Relaxed structures from a DFT study of the aqueous cleavage of the Si-Si bond of SiF3-SiH3 (a cluster model of silicon) by water; 3 further explicit waters

They can include metastable forms and fragments. Learned potentials proposed many of the starting structures.

The reactants' complex (3 F, 11 H, 4 O and 2 Si atoms, singlet), relaxed in B3LYP-D4 in a continuum of water:
20
pbc="F F F"
F 1 -0.785 2.516
Si 0.115 -1.626 1.472
F 0.442 -3.144 1.942
F 0.847 -1.582 0.044
Si -2.193 -1.332 1.507
O -1.051 0.981 -1.891
O -0.23 0.833 0.669
O 2.392 1.288 -0.11
O 1.561 1.012 -2.723
H -2.515 -0.221 2.432
H -2.643 -1.027 0.13
H -2.831 -2.585 1.981
H -0.146 0.936 -2.292
H -1.486 0.153 -2.148
H -0.624 0.928 -0.241
H -0.655 1.507 1.221
H 1.49 1.199 0.279
H 2.671 2.193 0.096
H 1.955 1.1 -1.819
H 1.9 0.171 -3.066

The products' complex (3 F, 11 H, 4 O and 2 Si atoms, singlet), relaxed in B3LYP-D4 in a continuum of water:
20
pbc="F F F"
F 2.022 1.223 0.518
Si 0.668 1.774 -0.356
F -0.651 2.318 -1.252
F 1.46 3.172 -0.674
Si 1.465 -2.069 1.355
O 0.8 0.469 -1.429
O -2.423 -0.04 0.433
O -1.353 -0.901 -1.648
O -0.323 1.644 0.99
H 1.264 -3.513 1.637
H 2.052 -1.919 0.001
H 2.388 -1.498 2.365
H -3.24 0.457 0.271
H 1.549 -0.123 -1.255
H -1.753 0.629 0.73
H -0.468 -0.37 -1.649
H -1.892 -0.563 -0.789
H -1.854 -0.648 -2.445
H 0.159 -1.373 1.413
H 0.13 1.331 1.787

An intermediate (3 F, 11 H, 4 O and 2 Si atoms, singlet), relaxed in B3LYP-D4 in a continuum of water:
20
pbc="F F F"
F 0.504 1.012 2.606
Si -0.131 0.041 1.345
F -0.742 -0.949 0.044
F 1.374 -0.607 1.081
Si -1.691 -1.009 2.749
O -0.42 1.405 0.382
O -0.738 -0.77 -2.668
O 0.577 1.321 -2.015
O 2.808 0.314 -1.224
H -3.069 -0.778 2.234
H -1.652 -0.542 4.161
H -1.467 -2.481 2.752
H -0.212 2.244 0.823
H 2.499 -0.135 -0.413
H -0.878 -0.989 -1.72
H -1.624 -0.619 -3.035
H 0.148 1.454 -1.1
H 0.048 0.536 -2.416
H 3.159 -0.393 -1.79
H 1.508 0.945 -1.796

An intermediate (3 F, 11 H, 4 O and 2 Si atoms, singlet), relaxed in B3LYP-D4 in a continuum of water:
20
pbc="F F F"
F -0.263 -0.348 -1.705
Si -1.075 0.73 -0.625
F -1.885 1.668 0.536
F -2.483 0.442 -1.415
Si 0.406 2.434 -1.253
O 0.746 -2.422 0.554
O 2.156 -1.658 -1.624
O -0.738 -0.41 0.635
O -1.496 -0.092 3.064
H 0.415 2.596 -2.732
H 0.101 3.754 -0.641
H 1.784 2.043 -0.842
H 0.261 -3.235 0.339
H -0.137 -1.273 0.558
H 1.362 -2.264 -0.211
H 2.911 -1.085 -1.418
H 1.415 -1.047 -1.806
H -1.039 -0.25 1.602
H -0.831 -0.425 3.688
H -1.611 0.844 3.295
